Computed properties of K5Cl4I (P4/mmm)

K5Cl4I was modelled from Cs5Cl4I (P4/mmm; itself a randomly generated crystal) by replacing Cs by K.

How was it computed?
We optimised the atoms and lattice with plane-wave PBE in Quantum ESPRESSO, keeping the symmetry. We then ran the hybrid PBE0@PBE (GPAW) on the result. For comparison we relaxed it with the machine-learned potential PET-MAD-S 1.6.

Computing times, on virtual CPUs of a shared server
Method | k-points | One run
PBE (Quantum ESPRESSO) | 2×2×5 | 5.7 min on 1 CPU
r2SCAN (VASP) | 2×2×5 | not given
PBE0@PBE (GPAW) | 1×1×3 | not given
PET-MAD-S 1.6 | n/a | under 1 s on 1 CPU
One run is the wall time to compute the 10-atom cell from scratch, at fixed geometry with those k-points, plus any analysis of its bands, orbitals and charges, which differs between methods.

A machine-learned potential finds that this structure, once disturbed, distorts and gains at least 94 meV per atom. Spin-orbit coupling is left out of the properties listed below, though the crystal holds I. The formation energy's elemental references include the I2 molecule.

Where are the atoms?
The crystal is tetragonal (P4/mmm). Its primitive cell in JSON:
{"lattice_angstrom": [[9.2561, 0.0, 0.0], [0.0, 9.2561, 0.0], [0.0, 0.0, 4.0409]], "species": ["Cl", "Cl", "Cl", "Cl", "I", "K", "K", "K", "K", "K"], "fractional": [[0.697, 0.0, 0.0], [0.303, 0.0, 0.0], [0.0, 0.303, 0.0], [0.0, 0.697, 0.0], [0.5, 0.5, 0.0], [0.0, 0.0, 0.5], [0.5, 0.1759, 0.5], [0.1759, 0.5, 0.5], [0.8241, 0.5, 0.5], [0.5, 0.8241, 0.5]]}

What does the calculation predict?
Property | PBE | PBE0@PBE | PET-MAD-S 1.6
Band gap (eV) | 3.84 | 5.54 | n/a
Formation energy (eV/atom) | −1.774 | n/a | −2.034
Volume per atom (Å³) | 34.62 | n/a | 33.37
Bulk modulus (GPa) | 13 | n/a | 15

In PBE the gap is direct; the valence edge is mainly I p; the conduction edge is mainly K s.

What is known of its stability?
At 0 K, PBE finds it unstable, with imaginary vibration at the zone centre (down to 36i cm⁻¹).